Relaxed structures from a DFT study of HF adsorbed on fluorinated monoclinic HfO2(001), with 7.6 bridging F per nm²

They can include metastable forms and reference structures, such as a clean host or a free molecule. Learned potentials proposed many of the starting structures, and made any amorphous part.

A slab (F17HHf32O56), relaxed in r2SCAN+rVV10 with the first 28 atoms held:
106
Lattice="10.179 0 0 0 10.3684 0 0 0 27" pbc="T T F"
F 4.031 1.17 5
F 9.121 1.17 5
F 4.032 6.354 5
F 9.121 6.354 5
O 4.256 3.743 5.235
O 9.346 3.743 5.235
O 4.256 8.927 5.235
O 9.346 8.927 5.235
F 1.398 0.967 5.609
F 6.487 0.967 5.609
F 1.398 6.151 5.609
F 6.488 6.151 5.609
Hf 3.034 4.912 6.149
Hf 8.123 4.912 6.149
Hf 3.034 10.096 6.149
Hf 8.123 10.096 6.149
Hf 0.001 2.387 6.374
Hf 5.09 2.387 6.374
Hf 0.001 7.572 6.374
Hf 5.09 7.572 6.374
O 1.676 3.53 6.748
O 6.765 3.53 6.748
O 1.676 8.714 6.748
O 6.765 8.714 6.748
O 3.606 1.24 7.465
O 8.695 1.24 7.466
O 3.606 6.424 7.466
O 8.695 6.424 7.465
O 4.033 3.89 7.776
O 9.132 3.889 7.769
O 4.038 9.071 7.765
O 9.127 9.073 7.765
O 0.851 1.601 8.261
O 5.945 1.596 8.259
O 0.858 6.778 8.265
O 5.938 6.781 8.266
Hf 2.452 2.782 8.67
Hf 7.552 2.773 8.662
Hf 2.465 7.958 8.668
Hf 7.549 7.954 8.657
Hf 4.709 0.226 9.107
Hf 9.79 0.228 9.107
Hf 4.704 5.409 9.119
Hf 9.816 5.403 9.12
O 6.361 4.222 9.436
O 1.266 9.401 9.44
O 6.355 9.397 9.443
O 1.281 4.219 9.479
O 3.134 1.327 10.051
O 8.227 1.324 10.051
O 3.131 6.508 10.091
O 8.236 6.507 10.053
O 8.713 3.842 10.337
O 3.615 9.022 10.331
O 8.694 9.031 10.332
O 3.619 3.854 10.363
O 5.475 0.944 10.944
O 0.404 0.962 10.934
O 0.401 6.134 10.968
O 5.483 6.125 10.954
Hf 7.139 4.928 11.278
Hf 2.076 4.955 11.347
Hf 7.122 10.12 11.281
Hf 2.066 10.15 11.254
Hf 4.292 2.411 11.744
Hf 9.399 2.4 11.73
Hf 9.343 7.569 11.708
Hf 4.283 7.56 11.755
O 5.946 3.519 12.092
O 0.847 3.555 12.134
O 5.891 8.744 12.126
O 0.787 8.777 12.103
O 2.714 1.288 12.634
O 7.819 1.268 12.625
O 7.777 6.452 12.628
O 2.672 6.494 12.748
O 8.265 3.923 12.907
O 3.139 9.139 12.883
O 8.231 9.099 12.918
O 3.205 3.938 12.977
O 5.092 1.603 13.636
O 5.047 6.836 13.634
O 10.119 6.863 13.618
O 10.162 1.653 13.654
Hf 1.601 8.011 13.891
Hf 6.787 2.73 13.987
Hf 1.689 2.77 14.016
Hf 6.745 7.941 14.027
Hf 3.728 0.25 14.244
Hf 8.808 0.253 14.243
Hf 8.802 5.437 14.245
Hf 3.813 5.452 14.486
F 5.389 4.095 14.675
F 0.278 4.226 14.74
F 0.293 9.42 14.754
F 5.36 9.376 14.78
O 2.499 1.386 15.175
O 7.593 1.401 15.18
O 7.59 6.602 15.171
O 2.184 6.564 15.265
F 2.742 9.064 15.329
F 2.671 3.959 15.434
F 7.827 3.971 15.364
F 7.833 9.163 15.383
F 4.468 5.956 16.221
H 2.402 6.791 16.178

A slab (F17HHf32O56), relaxed in r2SCAN+rVV10 with the first 28 atoms held:
106
Lattice="10.179 0 0 0 10.3684 0 0 0 27" pbc="T T F"
F 4.031 1.17 5
F 9.121 1.17 5
F 4.032 6.354 5
F 9.121 6.354 5
O 4.256 3.743 5.235
O 9.346 3.743 5.235
O 4.256 8.927 5.235
O 9.346 8.927 5.235
F 1.398 0.967 5.609
F 6.487 0.967 5.609
F 1.398 6.151 5.609
F 6.488 6.151 5.609
Hf 3.034 4.912 6.149
Hf 8.123 4.912 6.149
Hf 3.034 10.096 6.149
Hf 8.123 10.096 6.149
Hf 0.001 2.387 6.374
Hf 5.09 2.387 6.374
Hf 0.001 7.572 6.374
Hf 5.09 7.572 6.374
O 1.676 3.53 6.748
O 6.765 3.53 6.748
O 1.676 8.714 6.748
O 6.765 8.714 6.748
O 3.606 1.24 7.465
O 8.695 1.24 7.466
O 3.606 6.424 7.466
O 8.695 6.424 7.465
O 4.037 3.883 7.767
O 9.127 3.89 7.773
O 4.04 9.073 7.768
O 9.12 9.072 7.777
O 5.953 6.771 8.241
O 0.853 1.595 8.26
O 5.949 1.588 8.264
O 0.855 6.779 8.26
Hf 2.456 2.775 8.664
Hf 7.553 2.773 8.668
Hf 2.46 7.96 8.662
Hf 7.543 7.958 8.669
Hf 4.711 0.226 9.117
Hf 9.792 0.228 9.116
Hf 4.713 5.409 9.099
Hf 9.796 5.417 9.119
O 1.263 4.216 9.458
O 6.358 4.208 9.454
O 1.263 9.396 9.451
O 6.344 9.376 9.484
O 3.146 6.508 10.047
O 3.148 1.331 10.05
O 8.233 1.327 10.063
O 8.226 6.521 10.075
O 3.615 3.86 10.343
O 3.615 9.035 10.332
O 8.705 3.853 10.351
O 8.702 9.04 10.365
O 0.415 0.965 10.938
O 5.523 6.166 10.892
O 5.486 0.951 10.967
O 0.39 6.154 10.95
Hf 2.044 4.96 11.29
Hf 7.147 4.958 11.286
Hf 2.054 10.125 11.277
Hf 7.129 10.105 11.328
Hf 4.307 2.423 11.724
Hf 9.383 2.382 11.731
Hf 4.311 7.568 11.709
Hf 9.364 7.602 11.764
O 0.798 3.596 12.148
O 5.921 3.593 12.127
O 0.815 8.762 12.13
O 5.905 8.745 12.194
O 2.713 1.302 12.625
O 7.794 1.272 12.647
O 2.719 6.489 12.628
O 7.822 6.424 12.722
O 8.278 3.886 12.925
O 3.159 3.953 12.92
O 3.17 9.13 12.911
O 8.245 9.1 12.968
O 5.104 6.735 13.51
O 10.171 1.636 13.644
O 0.048 6.796 13.621
O 5.037 1.738 13.658
Hf 1.692 2.75 13.998
Hf 6.747 2.791 14.025
Hf 1.699 7.976 14.005
Hf 3.713 0.294 14.235
Hf 8.956 5.362 14.181
Hf 6.624 7.954 14.157
Hf 8.8 0.257 14.274
Hf 3.729 5.456 14.27
F 5.472 9.65 14.631
F 0.309 4.16 14.812
F 5.38 4.238 14.802
F 0.298 9.391 14.764
O 2.48 1.421 15.188
O 7.617 1.496 15.186
O 2.493 6.619 15.171
O 7.976 6.686 15.311
F 2.744 3.98 15.382
F 7.801 4.112 15.378
F 2.799 9.178 15.373
F 7.832 9.228 15.45
F 5.716 7.447 15.841
H 7.474 6.529 16.122

A slab (F17HHf32O56), relaxed in r2SCAN+rVV10 with the first 28 atoms held:
106
Lattice="10.179 0 0 0 10.3684 0 0 0 27" pbc="T T F"
F 4.031 1.17 5
F 9.121 1.17 5
F 4.032 6.354 5
F 9.121 6.354 5
O 4.256 3.743 5.235
O 9.346 3.743 5.235
O 4.256 8.927 5.235
O 9.346 8.927 5.235
F 1.398 0.967 5.609
F 6.487 0.967 5.609
F 1.398 6.151 5.609
F 6.488 6.151 5.609
Hf 3.034 4.912 6.149
Hf 8.123 4.912 6.149
Hf 3.034 10.096 6.149
Hf 8.123 10.096 6.149
Hf 0.001 2.387 6.374
Hf 5.09 2.387 6.374
Hf 0.001 7.572 6.374
Hf 5.09 7.572 6.374
O 1.676 3.53 6.748
O 6.765 3.53 6.748
O 1.676 8.714 6.748
O 6.765 8.714 6.748
O 3.606 1.24 7.465
O 8.695 1.24 7.466
O 3.606 6.424 7.466
O 8.695 6.424 7.465
O 4.037 3.889 7.766
O 9.127 3.886 7.765
O 4.043 9.073 7.769
O 9.122 9.074 7.776
O 0.849 1.597 8.266
O 5.948 1.594 8.265
O 0.855 6.781 8.259
O 5.94 6.785 8.261
Hf 2.459 2.771 8.656
Hf 7.554 2.774 8.668
Hf 2.463 7.957 8.662
Hf 7.542 7.966 8.67
Hf 4.726 0.219 9.121
Hf 9.793 0.225 9.12
Hf 4.701 5.412 9.107
Hf 9.798 5.41 9.107
O 1.265 4.213 9.443
O 6.355 4.217 9.441
O 1.271 9.406 9.436
O 6.371 9.403 9.479
O 3.147 1.323 10.053
O 8.22 1.323 10.091
O 3.137 6.508 10.052
O 8.224 6.511 10.051
O 3.605 3.847 10.333
O 8.704 3.838 10.331
O 3.624 9.026 10.337
O 8.709 9.038 10.364
O 0.385 6.129 10.944
O 5.494 6.146 10.934
O 0.393 0.941 10.954
O 5.49 0.95 10.969
Hf 2.032 4.936 11.281
Hf 7.156 4.966 11.254
Hf 2.049 10.112 11.277
Hf 7.166 10.14 11.347
Hf 4.254 2.385 11.708
Hf 4.31 7.585 11.73
Hf 9.382 7.595 11.744
Hf 9.373 2.376 11.755
O 0.801 3.56 12.127
O 5.876 3.594 12.104
O 0.857 8.703 12.092
O 5.938 8.739 12.135
O 2.688 1.268 12.628
O 2.73 6.452 12.625
O 7.803 6.473 12.635
O 7.761 1.31 12.749
O 3.142 3.914 12.918
O 8.228 3.955 12.883
O 3.176 9.107 12.907
O 8.296 9.123 12.977
O 5.03 1.679 13.619
O 10.136 1.652 13.634
O 0.003 6.787 13.636
O 5.073 6.837 13.655
Hf 6.691 2.827 13.891
Hf 1.656 2.757 14.028
Hf 1.698 7.915 13.987
Hf 6.779 7.954 14.016
Hf 3.712 0.253 14.245
Hf 3.719 5.437 14.243
Hf 8.818 5.434 14.244
Hf 8.902 0.269 14.487
F 0.3 9.281 14.674
F 5.369 9.411 14.738
F 0.271 4.192 14.781
F 5.382 4.236 14.756
O 2.501 1.417 15.172
O 2.503 6.586 15.18
O 7.589 6.57 15.175
O 7.271 1.38 15.268
F 7.833 3.879 15.329
F 2.744 3.978 15.384
F 7.762 9.142 15.435
F 2.739 9.156 15.364
F 9.56 0.777 16.22
H 7.497 1.611 16.178

A slab (F17HHf32O56), relaxed in r2SCAN+rVV10 with the first 28 atoms held:
106
Lattice="10.179 0 0 0 10.3684 0 0 0 27" pbc="T T F"
F 4.031 1.17 5
F 9.121 1.17 5
F 4.032 6.354 5
F 9.121 6.354 5
O 4.256 3.743 5.235
O 9.346 3.743 5.235
O 4.256 8.927 5.235
O 9.346 8.927 5.235
F 1.398 0.967 5.609
F 6.487 0.967 5.609
F 1.398 6.151 5.609
F 6.488 6.151 5.609
Hf 3.034 4.912 6.149
Hf 8.123 4.912 6.149
Hf 3.034 10.096 6.149
Hf 8.123 10.096 6.149
Hf 0.001 2.387 6.374
Hf 5.09 2.387 6.374
Hf 0.001 7.572 6.374
Hf 5.09 7.572 6.374
O 1.676 3.53 6.748
O 6.765 3.53 6.748
O 1.676 8.714 6.748
O 6.765 8.714 6.748
O 3.606 1.24 7.465
O 8.695 1.24 7.466
O 3.606 6.424 7.466
O 8.695 6.424 7.465
O 4.037 3.888 7.765
O 9.128 3.888 7.763
O 4.034 9.072 7.775
O 9.13 9.075 7.774
O 0.852 1.597 8.273
O 5.943 1.595 8.261
O 0.852 6.785 8.261
O 5.944 6.781 8.258
Hf 2.462 2.776 8.663
Hf 7.551 2.769 8.659
Hf 2.453 7.966 8.676
Hf 7.551 7.957 8.662
Hf 4.707 0.225 9.111
Hf 9.813 0.218 9.131
Hf 4.699 5.415 9.109
Hf 9.798 5.407 9.102
O 1.265 4.215 9.446
O 6.351 4.213 9.441
O 6.365 9.407 9.444
O 1.28 9.404 9.478
O 8.231 6.502 10.044
O 3.138 1.321 10.06
O 8.229 1.323 10.07
O 3.133 6.516 10.058
O 3.606 3.845 10.331
O 8.7 3.841 10.324
O 8.709 9.024 10.35
O 3.628 9.042 10.366
O 5.488 0.949 10.946
O 0.402 6.139 10.939
O 5.482 6.143 10.934
O 0.384 0.933 10.99
Hf 2.052 4.942 11.282
Hf 7.137 4.963 11.252
Hf 7.132 10.122 11.28
Hf 2.087 10.144 11.352
Hf 4.246 2.369 11.729
Hf 9.366 2.398 11.727
Hf 4.293 7.6 11.748
Hf 9.42 7.584 11.729
O 0.784 3.573 12.116
O 5.882 3.583 12.122
O 0.853 8.745 12.143
O 5.971 8.69 12.097
O 2.667 1.331 12.647
O 2.713 6.476 12.638
O 7.839 6.465 12.618
O 7.764 1.283 12.687
O 3.141 3.943 12.9
O 8.219 3.942 12.878
O 8.288 9.126 12.93
O 3.211 9.137 12.99
O 5.035 1.672 13.596
O 5.107 6.759 13.621
O 10.053 1.693 13.7
O 10.172 6.845 13.66
Hf 6.679 2.818 13.91
Hf 1.647 2.751 13.999
Hf 6.78 7.874 13.99
Hf 1.715 7.969 14.02
Hf 8.81 0.204 14.245
Hf 3.708 5.431 14.246
Hf 8.845 5.419 14.231
Hf 3.782 0.316 14.565
F 5.411 9.209 14.689
F 0.277 9.427 14.734
F 0.302 4.231 14.777
F 5.386 4.216 14.763
O 7.379 1.294 15.244
O 2.291 1.38 15.189
O 7.604 6.533 15.177
O 2.504 6.593 15.18
F 7.866 3.852 15.31
F 2.77 3.938 15.362
F 7.859 9.139 15.402
F 2.696 9.136 15.464
H 6.668 0.896 15.791
F 4.871 0.802 16.122

A slab (F17HHf32O56), relaxed in r2SCAN+rVV10 with the first 28 atoms held:
106
Lattice="10.179 0 0 0 10.3684 0 0 0 27" pbc="T T F"
F 4.031 1.17 5
F 9.121 1.17 5
F 4.032 6.354 5
F 9.121 6.354 5
O 4.256 3.743 5.235
O 9.346 3.743 5.235
O 4.256 8.927 5.235
O 9.346 8.927 5.235
F 1.398 0.967 5.609
F 6.487 0.967 5.609
F 1.398 6.151 5.609
F 6.488 6.151 5.609
Hf 3.034 4.912 6.149
Hf 8.123 4.912 6.149
Hf 3.034 10.096 6.149
Hf 8.123 10.096 6.149
Hf 0.001 2.387 6.374
Hf 5.09 2.387 6.374
Hf 0.001 7.572 6.374
Hf 5.09 7.572 6.374
O 1.676 3.53 6.748
O 6.765 3.53 6.748
O 1.676 8.714 6.748
O 6.765 8.714 6.748
O 3.606 1.24 7.465
O 8.695 1.24 7.466
O 3.606 6.424 7.466
O 8.695 6.424 7.465
O 4.043 3.889 7.769
O 9.122 3.89 7.776
O 4.037 9.073 7.766
O 9.127 9.071 7.765
O 0.856 1.596 8.259
O 5.94 1.6 8.261
O 0.848 6.781 8.266
O 5.948 6.778 8.265
Hf 2.463 2.773 8.662
Hf 7.542 2.782 8.67
Hf 2.46 7.954 8.657
Hf 7.554 7.958 8.668
Hf 4.701 0.228 9.107
Hf 9.798 0.226 9.107
Hf 4.726 5.403 9.121
Hf 9.793 5.409 9.119
O 1.271 4.222 9.436
O 1.266 9.397 9.443
O 6.355 9.401 9.44
O 6.371 4.219 9.479
O 3.138 1.323 10.051
O 8.224 1.327 10.051
O 3.147 6.507 10.053
O 8.221 6.507 10.09
O 3.624 3.842 10.337
O 3.605 9.031 10.333
O 8.704 9.022 10.331
O 8.709 3.854 10.364
O 0.385 0.944 10.944
O 5.494 0.962 10.934
O 0.393 6.125 10.954
O 5.49 6.133 10.969
Hf 2.049 4.927 11.277
Hf 7.166 4.955 11.347
Hf 2.033 10.12 11.281
Hf 7.156 10.15 11.254
Hf 4.31 2.4 11.729
Hf 9.382 2.411 11.743
Hf 4.254 7.569 11.708
Hf 9.373 7.559 11.755
O 0.857 3.518 12.092
O 5.937 3.555 12.135
O 0.802 8.743 12.127
O 5.876 8.777 12.104
O 2.73 1.268 12.625
O 7.804 1.289 12.635
O 2.688 6.452 12.628
O 7.762 6.494 12.748
O 3.176 3.922 12.907
O 3.142 9.098 12.918
O 8.228 9.139 12.883
O 8.296 3.939 12.977
O 0.002 1.603 13.636
O 10.136 6.836 13.634
O 5.03 6.863 13.619
O 5.073 1.653 13.654
Hf 6.691 8.011 13.891
Hf 1.698 2.73 13.987
Hf 6.779 2.77 14.015
Hf 1.656 7.941 14.027
Hf 8.818 0.25 14.244
Hf 3.719 0.253 14.243
Hf 3.712 5.437 14.244
Hf 8.902 5.453 14.486
F 0.3 4.097 14.674
F 5.369 4.226 14.739
F 0.271 9.377 14.78
F 5.383 9.42 14.755
O 2.504 1.401 15.18
O 7.587 1.385 15.175
O 2.501 6.601 15.171
O 7.271 6.562 15.267
F 7.833 9.062 15.329
F 2.739 3.971 15.364
F 7.763 3.957 15.435
F 2.745 9.162 15.384
F 9.56 5.96 16.22
H 7.494 6.792 16.178

A slab (F17HHf32O56), relaxed in r2SCAN+rVV10 with the first 28 atoms held:
106
Lattice="10.179 0 0 0 10.3684 0 0 0 27" pbc="T T F"
F 4.031 1.17 5
F 9.121 1.17 5
F 4.032 6.354 5
F 9.121 6.354 5
O 4.256 3.743 5.235
O 9.346 3.743 5.235
O 4.256 8.927 5.235
O 9.346 8.927 5.235
F 1.398 0.967 5.609
F 6.487 0.967 5.609
F 1.398 6.151 5.609
F 6.488 6.151 5.609
Hf 3.034 4.912 6.149
Hf 8.123 4.912 6.149
Hf 3.034 10.096 6.149
Hf 8.123 10.096 6.149
Hf 0.001 2.387 6.374
Hf 5.09 2.387 6.374
Hf 0.001 7.572 6.374
Hf 5.09 7.572 6.374
O 1.676 3.53 6.748
O 6.765 3.53 6.748
O 1.676 8.714 6.748
O 6.765 8.714 6.748
O 3.606 1.24 7.465
O 8.695 1.24 7.466
O 3.606 6.424 7.466
O 8.695 6.424 7.465
O 4.039 3.888 7.763
O 9.127 3.888 7.765
O 4.04 9.075 7.774
O 9.123 9.072 7.776
O 0.853 1.594 8.261
O 5.941 1.597 8.273
O 0.854 6.782 8.258
O 5.942 6.785 8.261
Hf 2.462 2.769 8.659
Hf 7.551 2.776 8.663
Hf 2.461 7.957 8.662
Hf 7.542 7.966 8.676
Hf 4.724 0.218 9.131
Hf 9.796 0.225 9.111
Hf 4.709 5.407 9.102
Hf 9.789 5.415 9.109
O 1.262 4.213 9.441
O 6.355 4.215 9.447
O 1.275 9.407 9.444
O 6.369 9.404 9.478
O 3.141 6.502 10.045
O 3.139 1.323 10.07
O 8.227 1.321 10.06
O 8.223 6.516 10.058
O 3.61 3.841 10.325
O 8.695 3.845 10.331
O 3.619 9.024 10.35
O 8.718 9.042 10.367
O 0.399 0.949 10.946
O 0.392 6.143 10.934
O 5.492 6.139 10.94
O 5.473 0.933 10.991
Hf 7.142 4.942 11.283
Hf 2.047 4.964 11.252
Hf 2.042 10.123 11.28
Hf 7.176 10.144 11.352
Hf 4.276 2.398 11.727
Hf 9.335 2.369 11.729
Hf 4.331 7.585 11.729
Hf 9.383 7.6 11.748
O 0.792 3.583 12.122
O 5.874 3.573 12.116
O 0.882 8.69 12.097
O 5.942 8.745 12.143
O 7.757 1.332 12.648
O 2.75 6.465 12.619
O 7.803 6.476 12.639
O 2.674 1.283 12.687
O 3.13 3.942 12.878
O 8.231 3.944 12.9
O 3.198 9.126 12.93
O 8.301 9.137 12.991
O 10.124 1.672 13.597
O 0.018 6.759 13.622
O 4.964 1.693 13.7
O 5.082 6.845 13.66
Hf 1.59 2.818 13.91
Hf 6.737 2.751 14
Hf 1.691 7.874 13.99
Hf 6.805 7.969 14.02
Hf 3.721 0.204 14.245
Hf 3.755 5.419 14.232
Hf 8.798 5.431 14.247
Hf 8.872 0.317 14.565
F 0.322 9.209 14.69
F 5.366 9.427 14.734
F 0.297 4.216 14.763
F 5.392 4.231 14.778
O 2.29 1.294 15.244
O 7.38 1.381 15.189
O 2.514 6.532 15.177
O 7.594 6.593 15.18
F 2.777 3.852 15.31
F 7.859 3.938 15.362
F 2.771 9.139 15.402
F 7.785 9.136 15.465
H 1.579 0.897 15.792
F 9.961 0.802 16.123

A slab (F17HHf32O56), relaxed in r2SCAN+rVV10 with the first 28 atoms held:
106
Lattice="10.179 0 0 0 10.3684 0 0 0 27" pbc="T T F"
F 4.031 1.17 5
F 9.121 1.17 5
F 4.032 6.354 5
F 9.121 6.354 5
O 4.256 3.743 5.235
O 9.346 3.743 5.235
O 4.256 8.927 5.235
O 9.346 8.927 5.235
F 1.398 0.967 5.609
F 6.487 0.967 5.609
F 1.398 6.151 5.609
F 6.488 6.151 5.609
Hf 3.034 4.912 6.149
Hf 8.123 4.912 6.149
Hf 3.034 10.096 6.149
Hf 8.123 10.096 6.149
Hf 0.001 2.387 6.374
Hf 5.09 2.387 6.374
Hf 0.001 7.572 6.374
Hf 5.09 7.572 6.374
O 1.676 3.53 6.748
O 6.765 3.53 6.748
O 1.676 8.714 6.748
O 6.765 8.714 6.748
O 3.606 1.24 7.465
O 8.695 1.24 7.466
O 3.606 6.424 7.466
O 8.695 6.424 7.465
O 4.04 3.89 7.774
O 9.123 3.888 7.776
O 4.039 9.072 7.763
O 9.127 9.072 7.765
O 0.855 1.597 8.258
O 5.942 1.6 8.261
O 0.853 6.779 8.261
O 5.941 6.781 8.274
Hf 2.461 2.773 8.662
Hf 7.542 2.783 8.676
Hf 2.462 7.953 8.659
Hf 7.551 7.96 8.663
Hf 4.709 0.223 9.102
Hf 9.789 0.232 9.109
Hf 4.724 5.402 9.132
Hf 9.796 5.409 9.111
O 1.275 4.223 9.444
O 1.262 9.397 9.442
O 6.355 9.399 9.447
O 6.369 4.22 9.479
O 3.141 1.318 10.044
O 8.223 1.332 10.058
O 3.139 6.507 10.07
O 8.227 6.506 10.06
O 3.61 9.025 10.325
O 8.695 9.029 10.332
O 3.619 3.84 10.351
O 8.718 3.858 10.367
O 0.392 0.959 10.934
O 5.492 0.955 10.94
O 0.399 6.133 10.946
O 5.473 6.118 10.991
Hf 2.042 4.938 11.281
Hf 2.047 10.148 11.253
Hf 7.142 10.127 11.283
Hf 7.176 4.96 11.353
Hf 4.331 2.401 11.729
Hf 9.383 2.416 11.749
Hf 4.277 7.582 11.728
Hf 9.336 7.553 11.729
O 0.881 3.506 12.098
O 5.942 3.562 12.144
O 0.792 8.768 12.123
O 5.874 8.757 12.117
O 2.75 1.282 12.619
O 7.802 1.292 12.639
O 7.757 6.516 12.648
O 2.675 6.468 12.688
O 3.198 3.942 12.931
O 3.13 9.126 12.879
O 8.231 9.128 12.901
O 8.301 3.953 12.991
O 0.018 1.575 13.622
O 10.125 6.856 13.597
O 5.083 1.662 13.661
O 4.964 6.877 13.701
Hf 1.59 8.003 13.911
Hf 1.691 2.69 13.991
Hf 6.804 2.785 14.021
Hf 6.737 7.935 14.001
Hf 3.756 0.235 14.232
Hf 8.798 0.247 14.247
Hf 3.72 5.389 14.247
Hf 8.873 5.501 14.565
F 0.321 4.023 14.691
F 5.367 4.244 14.735
F 0.297 9.4 14.764
F 5.392 9.416 14.779
O 2.514 1.348 15.178
O 7.595 1.409 15.181
O 2.289 6.479 15.245
O 7.382 6.565 15.19
F 2.777 9.036 15.311
F 2.771 3.954 15.403
F 7.859 9.123 15.363
F 7.786 3.953 15.465
H 1.577 6.085 15.793
F 9.963 5.987 16.123
